Relaxed structures: Fm-3m TiC(100) on Pn-3m SiC2N4(100)

5 cells of TiC(100) on 1 of SiC2N4(100), with [031] along [010]; the film is strained by −2.9% and −2.9% in the plane and +1.6% along its normal. The learned potential PET-MAD placed the film on the substrate, for up to three pairs of terminations. DFT then relaxed up to 6 Å on each side of the interface, with the rest of the substrate held and the rest of the film rigid, and the same atoms of each slab alone.

The strained slab of Fm-3m TiC(100) alone (30 C and 30 Ti atoms), relaxed in r2SCAN+rVV10:
60
Lattice="6.6394 0 0 0 6.6394 0 0 0 24" pbc="T T F"
C 2.011 0.184 6.483
C 4.667 1.511 6.483
C 0.684 2.839 6.483
C 3.339 4.167 6.483
C 5.995 5.495 6.483
Ti 0.02 0.847 6.596
Ti 2.676 2.175 6.596
Ti 5.331 3.503 6.596
Ti 1.348 4.831 6.596
Ti 4.003 6.159 6.596
Ti 2.011 0.184 8.743
C 0.02 0.847 8.703
Ti 4.667 1.511 8.743
C 2.676 2.175 8.703
Ti 0.684 2.839 8.743
C 5.331 3.503 8.703
Ti 3.339 4.167 8.743
C 1.348 4.831 8.703
Ti 5.995 5.495 8.743
C 4.003 6.159 8.703
C 2.011 0.183 10.895
Ti 0.02 0.847 10.913
C 4.667 1.511 10.895
Ti 2.676 2.175 10.913
C 0.683 2.839 10.895
Ti 5.331 3.503 10.913
C 3.339 4.167 10.895
Ti 1.348 4.831 10.913
C 5.995 5.495 10.895
Ti 4.003 6.159 10.913
Ti 2.011 0.184 13.088
C 0.021 0.847 13.102
Ti 4.667 1.512 13.088
C 2.677 2.174 13.102
Ti 0.683 2.84 13.088
C 5.333 3.502 13.102
Ti 3.339 4.168 13.088
C 1.349 4.83 13.102
Ti 5.994 5.495 13.088
C 4.005 6.158 13.102
C 2.011 0.182 15.282
Ti 0.02 0.848 15.259
C 4.667 1.51 15.282
Ti 2.676 2.176 15.259
C 0.683 2.838 15.282
Ti 5.332 3.504 15.259
C 3.339 4.166 15.282
Ti 1.348 4.832 15.259
C 5.995 5.494 15.282
Ti 4.004 6.16 15.259
Ti 2.012 0.183 17.383
Ti 4.668 1.511 17.383
Ti 0.684 2.839 17.383
Ti 3.34 4.166 17.383
Ti 5.995 5.494 17.383
C 0.02 0.847 17.497
C 2.676 2.175 17.497
C 5.332 3.503 17.497
C 1.348 4.831 17.497
C 4.004 6.159 17.497
